Relaxed surfaces of AgAuZnI4 (I-4)

Miller indices refer to the conventional cell with roughly a = 6.4 Å, c = 11.9 Å. A slab's termination, or an adsorbate's site, needn't be the most stable one. Unless it was free, the lattice is the bulk crystal's, which may come from another functional.

A (101) slab (3 Ag, 3 Au, 12 I and 3 Zn atoms), relaxed in r2SCAN with the first 7 atoms held:
21
Lattice="6.4616 0 0 -3.2308 6.8735 0 0 0 29.9004" pbc="T T F"
I -1.565 6.046 12.903
Ag 3.231 3.836 13.54
I 4.832 1.596 14.234
Zn 0 6.514 14.966
I 1.565 4.542 15.729
Au 0 2.318 16.392
I 1.63 0.124 16.997
I 1.972 1.838 7.15
I -1.466 4.394 8.287
Ag 0.721 0.112 8.914
Zn 3.294 2.586 9.23
I 4.833 0.653 10.252
Au -0.431 5.575 10.442
I 1.729 3.316 11.19
I 4.918 3.023 18.63
Ag 3.071 1.015 19.297
I 1.471 5.476 19.735
Zn 0.021 3.448 20.729
Au 3.384 5.102 21.413
I 1.463 1.461 21.495
I -1.182 4.264 22.928

A (100) slab (4 Ag, 4 Au, 16 I and 4 Zn atoms), relaxed in r2SCAN with the first 10 atoms held:
28
Lattice="6.4616 0 0 0 12.1337 0 0 0 27.2941" pbc="T T F"
Ag 0 0 12.032
Zn 3.231 3.033 12.032
Au 0 6.067 12.032
I 4.796 1.652 13.632
I 1.63 4.415 13.597
I 4.896 7.718 13.662
I 1.601 10.482 13.697
Au 3.231 0 15.262
Ag 3.231 6.067 15.262
Zn 0 9.1 15.262
I 5.005 7.535 7.056
I 1.109 10.87 7.101
Zn 6.411 9.044 8.582
Au 2.988 10.889 8.854
Ag 3.751 6.575 9.293
I 1.487 7.737 10.335
I 1.791 1.547 10.458
I 4.892 4.341 10.453
I 4.921 10.306 10.454
I 4.771 4.239 16.84
I 1.44 7.613 16.836
I 4.801 10.408 16.841
I 1.743 1.67 16.959
Ag 5.942 0.508 18.001
Au 0.242 4.822 18.44
Zn 3.281 2.977 18.712
I 4.688 1.468 20.238
I 2.122 4.804 20.193

A (101) slab (3 Ag, 3 Au, 12 I and 3 Zn atoms), relaxed in r2SCAN with the first 11 atoms held:
21
Lattice="6.4616 0 0 -3.2308 6.8735 0 0 0 30.8162" pbc="T T F"
I -1.565 6.046 11.573
Ag 3.231 3.836 12.21
I 4.832 1.596 12.903
Zn 0 6.514 13.635
I 1.565 4.542 14.399
Au 0 2.318 15.061
I 1.63 0.124 15.667
I 4.896 3.009 17.276
Ag 3.231 0.799 17.913
I 1.601 5.432 18.607
Zn 0 3.477 19.339
I -1.665 4.692 7.086
I 4.989 0.646 8.59
Zn 3.825 2.894 8.59
Au -0.377 5.932 9.105
I 1.695 3.266 9.896
I 1.473 1.434 20.05
Au 2.295 6.474 20.931
I -1.655 4.011 21.299
Ag 0.084 5.665 22.424
I 5.347 0.189 23.485

A (110) slab (3 Ag, 3 Au, 12 I and 3 Zn atoms), relaxed in r2SCAN with the first 7 atoms held:
21
Lattice="7.5949 0 0 -2.0975 7.2995 0 0 0 25.8934" pbc="T T F"
Zn 3.797 0 11.794
I 6.248 0.957 11.769
I 1.457 4.68 11.819
I 2.709 0.851 14.033
Ag 0 0 14.079
Au 2.749 3.65 14.079
I 5.427 4.461 14.124
I 5.95 1.087 7.12
I 1.464 4.34 7.07
Zn -0.559 3.232 8.118
Au 0.089 0.782 9.094
Ag 2.886 3.932 9.463
I 5.553 4.782 9.534
I 2.697 0.986 9.599
I 6.403 1.049 16.45
Zn 6.486 3.749 16.428
I 1.39 4.601 16.358
Au 0.968 0.801 17.868
Ag 2.957 2.918 17.967
I 5.222 4.546 18.497
I 3.025 0.526 19.373
